Relaxed surfaces of Ba3BAsO3 (P63/mmc)

Miller indices refer to the conventional cell with roughly a = 5.5 Å, c = 13.6 Å. A slab's termination, or an adsorbate's site, needn't be the most stable one. Unless it was free, the lattice is the bulk crystal's, which may come from another functional.

A (11-28) slab (14 As, 14 B, 42 Ba and 42 O atoms), relaxed in r2SCAN+rVV10:
112
Lattice="9.5497 0 0 0 26.0077 0 0 0 25.8407" pbc="T T F"
O 2.089 2.795 8
O 7.461 15.799 8
Ba 8.334 11.048 8.43
Ba 1.216 24.052 8.43
Ba 9.403 1.74 8.599
B 2.838 1.821 8.619
Ba 0.147 14.744 8.599
B 6.711 14.825 8.619
Ba 2.014 5.183 8.797
As 0.285 8.289 8.832
Ba 7.535 18.187 8.797
As 9.265 21.293 8.832
O 2.194 0.594 8.942
O 7.356 13.598 8.942
O 4.14 1.98 9.008
O 5.41 14.984 9.008
O 7.13 0.593 9.455
O 2.42 13.597 9.455
Ba 3.236 8.95 9.802
Ba 6.314 21.954 9.802
O 0.357 12.458 9.929
O 9.193 25.462 9.929
B 1.757 12.512 9.996
Ba 4.873 12.614 9.968
B 7.793 25.516 9.996
Ba 4.677 25.618 9.968
Ba 6.054 3.002 10.2
As 4.768 6.002 10.19
Ba 3.495 16.006 10.2
As 4.782 19.006 10.19
O 2.452 11.476 10.587
O 7.098 24.48 10.587
O 7.171 11.13 10.701
O 2.379 24.134 10.701
Ba 7.985 6.775 11.006
Ba 1.565 19.779 11.006
As 0.007 3.555 11.319
As 9.543 16.558 11.319
B 6.466 10.146 11.411
O 5.086 10.198 11.399
B 3.083 23.15 11.411
O 4.464 23.202 11.399
Ba 0.116 10.136 11.649
Ba 9.434 23.14 11.649
Ba 1.557 0.516 11.737
Ba 7.993 13.519 11.737
O 7.16 9.163 12.081
O 2.389 22.167 12.081
O 2.391 8.849 12.307
O 7.159 21.853 12.307
Ba 3.271 4.402 12.682
Ba 6.279 17.406 12.682
As 4.775 1.315 12.92
O 0.306 7.817 12.92
B 1.69 7.817 12.92
Ba 4.921 7.817 12.92
As 4.775 14.319 12.92
Ba 4.628 20.821 12.92
B 7.859 20.821 12.92
O 9.244 20.821 12.92
Ba 3.271 11.233 13.158
Ba 6.279 24.237 13.158
O 2.391 6.786 13.534
O 7.159 19.789 13.534
O 7.16 6.472 13.76
O 2.389 19.476 13.76
Ba 7.993 2.115 14.104
Ba 1.557 15.119 14.104
Ba 0.116 5.498 14.192
Ba 9.434 18.502 14.192
O 5.086 5.436 14.441
B 6.466 5.489 14.43
O 4.464 18.44 14.441
B 3.083 18.492 14.43
As 0.007 12.08 14.522
As 9.543 25.084 14.522
Ba 7.985 8.86 14.835
Ba 1.565 21.864 14.835
O 7.171 4.505 15.139
O 2.379 17.509 15.139
O 2.452 4.158 15.254
O 7.098 17.162 15.254
Ba 6.054 12.633 15.641
Ba 3.495 25.636 15.641
As 4.768 9.632 15.651
As 4.782 22.636 15.651
B 1.757 3.123 15.845
B 7.793 16.126 15.845
Ba 4.873 3.021 15.873
O 0.357 3.176 15.912
Ba 4.677 16.025 15.873
O 9.193 16.18 15.912
Ba 3.236 6.684 16.039
Ba 6.314 19.688 16.039
O 2.42 2.038 16.386
O 7.13 15.042 16.386
O 5.41 0.65 16.833
O 4.14 13.654 16.833
O 7.356 2.037 16.899
O 2.194 15.04 16.899
As 0.285 7.346 17.008
Ba 2.014 10.451 17.044
As 9.265 20.349 17.008
Ba 7.535 23.455 17.044
B 6.711 0.81 17.222
Ba 0.147 0.891 17.241
B 2.838 13.814 17.222
Ba 9.403 13.895 17.241
Ba 8.334 4.587 17.41
Ba 1.216 17.59 17.41
O 2.089 12.84 17.841
O 7.461 25.843 17.841

A (11-28) slab (22 As, 22 B, 66 Ba and 66 O atoms), relaxed in r2SCAN+rVV10 with the first 72 atoms held:
176
Lattice="9.5497 0 0 0 26.0077 0 0 0 31.6853" pbc="T T F"
As 4.775 1.315 12.92
O 0.204 7.817 12.92
B 1.592 7.817 12.92
Ba 4.775 7.817 12.92
As 4.775 14.319 12.92
Ba 4.775 20.821 12.92
B 7.958 20.821 12.92
O 9.346 20.821 12.92
Ba 3.183 11.241 13.196
Ba 6.366 24.245 13.196
O 2.285 6.798 13.557
O 7.264 19.802 13.557
O 7.06 6.499 13.745
O 2.489 19.503 13.745
Ba 7.958 2.056 14.106
Ba 1.592 15.06 14.106
Ba 0 5.48 14.382
O 4.979 5.48 14.382
B 6.366 5.48 14.382
As 0 11.982 14.382
Ba 0 18.484 14.382
B 3.183 18.484 14.382
O 4.571 18.484 14.382
As 0 24.985 14.382
Ba 7.958 8.903 14.657
Ba 1.592 21.907 14.657
O 7.06 4.461 15.018
O 2.489 17.465 15.018
O 2.285 4.161 15.206
O 7.264 17.165 15.206
Ba 6.366 12.722 15.567
Ba 3.183 25.726 15.567
O 0.204 3.142 15.843
B 1.592 3.142 15.843
Ba 4.775 3.142 15.843
As 4.775 9.644 15.843
Ba 4.775 16.146 15.843
B 7.958 16.146 15.843
O 9.346 16.146 15.843
As 4.775 22.648 15.843
Ba 3.183 6.565 16.118
Ba 6.366 19.569 16.118
O 2.285 2.123 16.48
O 7.264 15.127 16.48
O 7.06 1.823 16.667
O 2.489 14.827 16.667
Ba 1.592 10.385 17.028
Ba 7.958 23.389 17.028
Ba 0 0.804 17.304
O 4.979 0.804 17.304
B 6.366 0.804 17.304
As 0 7.306 17.304
Ba 0 13.808 17.304
B 3.183 13.808 17.304
O 4.571 13.808 17.304
As 0 20.31 17.304
Ba 7.958 4.228 17.58
Ba 1.592 17.231 17.58
O 2.489 12.789 17.941
O 7.06 25.793 17.941
O 7.264 12.489 18.128
O 2.285 25.493 18.128
Ba 6.366 8.047 18.489
Ba 3.183 21.051 18.489
As 4.775 4.969 18.765
Ba 4.775 11.47 18.765
B 7.958 11.47 18.765
O 9.346 11.47 18.765
As 4.775 17.972 18.765
O 0.204 24.474 18.765
B 1.592 24.474 18.765
Ba 4.775 24.474 18.765
O 2.1 2.804 7.997
O 7.45 15.808 7.997
Ba 8.27 11.055 8.383
Ba 1.28 24.059 8.383
B 2.85 1.825 8.609
Ba 9.401 1.759 8.579
Ba 0.149 14.763 8.579
B 6.7 14.829 8.609
Ba 1.976 5.201 8.774
As 0.241 8.279 8.8
Ba 7.574 18.205 8.774
As 9.309 21.283 8.8
O 2.201 0.595 8.917
O 7.348 13.599 8.917
O 4.148 1.98 9.009
O 5.402 14.984 9.009
O 7.156 0.605 9.469
O 2.394 13.609 9.469
Ba 3.191 8.969 9.785
Ba 6.359 21.973 9.785
O 0.326 12.453 9.872
O 9.223 25.457 9.872
B 1.723 12.521 9.99
Ba 4.833 12.62 9.987
B 7.827 25.525 9.99
Ba 4.717 25.624 9.987
Ba 6.036 3.021 10.233
As 4.708 6.029 10.202
Ba 3.514 16.024 10.233
As 4.842 19.033 10.202
O 2.405 11.492 10.61
O 7.144 24.496 10.61
O 7.098 11.098 10.653
O 2.452 24.102 10.653
Ba 7.938 6.75 11.038
Ba 1.612 19.754 11.038
As 9.529 3.579 11.31
As 0.02 16.583 11.31
B 6.393 10.149 11.408
O 5.013 10.212 11.426
B 3.157 23.153 11.408
O 4.536 23.216 11.426
Ba 0.066 10.125 11.545
Ba 9.484 23.129 11.545
Ba 1.561 0.524 11.664
Ba 7.988 13.528 11.664
O 7.083 9.181 12.107
O 2.466 22.185 12.107
O 2.298 8.851 12.312
O 7.252 21.855 12.312
Ba 3.144 4.407 12.656
Ba 6.405 17.411 12.656
Ba 3.144 1.877 19.03
Ba 6.405 14.881 19.03
O 7.252 10.437 19.373
O 2.298 23.441 19.373
O 2.466 10.106 19.579
O 7.083 23.11 19.579
Ba 1.561 5.76 20.021
Ba 7.988 18.763 20.021
Ba 9.484 9.163 20.14
Ba 0.066 22.167 20.14
B 3.157 9.138 20.277
O 4.536 9.076 20.26
O 5.013 22.079 20.26
B 6.393 22.142 20.277
As 9.529 2.705 20.375
As 0.02 15.708 20.375
Ba 1.612 12.538 20.648
Ba 7.938 25.542 20.648
O 2.452 8.19 21.032
O 7.098 21.194 21.032
O 7.144 7.796 21.076
O 2.405 20.8 21.076
As 4.708 0.254 21.484
Ba 6.036 3.263 21.452
As 4.842 13.258 21.484
Ba 3.514 16.267 21.452
Ba 4.717 6.668 21.698
B 7.827 6.767 21.695
Ba 4.833 19.672 21.698
B 1.723 19.771 21.695
O 9.223 6.835 21.814
O 0.326 19.839 21.814
Ba 6.359 10.319 21.9
Ba 3.191 23.323 21.9
O 7.156 5.679 22.216
O 2.394 18.683 22.216
O 4.148 4.304 22.677
O 5.402 17.308 22.677
O 2.201 5.689 22.768
O 7.348 18.693 22.768
Ba 1.976 1.083 22.912
As 9.309 11.008 22.885
Ba 7.574 14.087 22.912
As 0.241 24.012 22.885
B 2.85 4.459 23.076
Ba 9.401 4.525 23.107
Ba 0.149 17.528 23.107
B 6.7 17.463 23.076
Ba 1.28 8.233 23.303
Ba 8.27 21.237 23.303
O 2.1 3.48 23.688
O 7.45 16.484 23.688
